Relaxed structures: Fm-3m Pd(100) on Fm-3m Cu(100)

4 cells of Pd(100) on 5 of Cu(100), with [01-1] along [01-3]; the film is strained by +2.4% and +2.4% in the plane and −3.8% along its normal. The learned potential PET-MAD placed the film on the substrate, for up to three pairs of terminations. DFT then relaxed up to 6 Å on each side of the interface, with the rest of the substrate held and the rest of the film rigid, and the same atoms of each slab alone.

The interface (Cu35Pd24), relaxed in r2SCAN+rVV10:
59
Lattice="2.5239 5.0479 0 -5.0479 2.5239 0 0 0 35.84" pbc="T T F"
Cu -2.524 2.523 6.965
Cu 0 2.523 6.965
Cu -2.524 5.047 6.965
Cu 0 5.047 6.965
Cu -2.524 7.57 6.965
Cu -1.263 1.261 8.682
Cu -3.787 3.784 8.682
Cu -1.263 3.784 8.682
Cu 1.261 3.784 8.682
Cu -1.263 6.308 8.682
Cu 0.001 0.001 10.46
Cu -2.523 2.525 10.46
Cu 0.001 2.525 10.46
Cu -2.523 5.049 10.46
Cu 0.001 5.049 10.46
Cu -1.262 1.262 12.214
Cu -3.786 3.786 12.214
Cu -1.262 3.786 12.214
Cu 1.262 3.786 12.214
Cu -1.262 6.31 12.214
Cu -0.004 0.005 13.993
Cu -2.524 2.524 13.973
Cu 0.004 2.519 13.993
Cu -0.005 5.044 13.993
Cu -2.519 5.052 13.993
Cu -1.289 1.271 15.76
Cu -3.758 3.776 15.76
Cu -1.271 3.758 15.76
Cu 1.262 3.785 15.759
Cu -1.252 6.337 15.76
Cu -0.023 0.043 17.479
Cu 0.025 2.48 17.48
Cu -0.043 5.024 17.48
Cu -2.48 5.071 17.48
Cu -2.523 2.524 17.687
Pd -1.42 0.857 19.463
Pd -0.856 3.626 19.463
Pd -3.625 4.19 19.464
Pd -1.665 6.469 19.463
Pd -2.522 2.523 21.442
Pd 1.263 3.785 21.356
Pd 0.002 1.261 21.603
Pd -1.261 5.047 21.603
Pd -0.623 3.158 23.385
Pd -3.157 4.422 23.385
Pd 0.636 5.672 23.385
Pd -1.897 6.936 23.385
Pd 0.002 1.261 25.234
Pd -2.522 2.523 25.234
Pd 1.264 3.785 25.234
Pd -1.26 5.047 25.234
Pd -0.628 3.155 27.087
Pd -3.152 4.417 27.087
Pd 0.633 5.679 27.087
Pd -1.89 6.941 27.087
Pd 0.004 1.262 28.931
Pd -2.52 2.524 28.931
Pd 1.266 3.786 28.931
Pd -1.258 5.048 28.931

The strained slab of Fm-3m Pd(100) alone (Pd24), relaxed in r2SCAN+rVV10:
24
Lattice="2.5239 5.0479 0 -5.0479 2.5239 0 0 0 22.4" pbc="T T F"
Pd -0.628 3.153 6.574
Pd -3.152 4.413 6.574
Pd 0.636 5.678 6.574
Pd -1.89 6.937 6.574
Pd 0.001 1.257 8.418
Pd -2.523 2.52 8.419
Pd 1.263 3.782 8.418
Pd -1.261 5.045 8.419
Pd -0.631 3.149 10.273
Pd -3.155 4.411 10.272
Pd 0.631 5.673 10.273
Pd -1.892 6.935 10.273
Pd 0 1.255 12.128
Pd -2.524 2.517 12.128
Pd 1.262 3.779 12.128
Pd -1.262 5.041 12.128
Pd -0.63 3.149 13.982
Pd -3.154 4.411 13.982
Pd 0.632 5.673 13.982
Pd -1.893 6.934 13.982
Pd 0.001 1.255 15.826
Pd -2.522 2.517 15.826
Pd 1.264 3.779 15.826
Pd -1.26 5.041 15.826
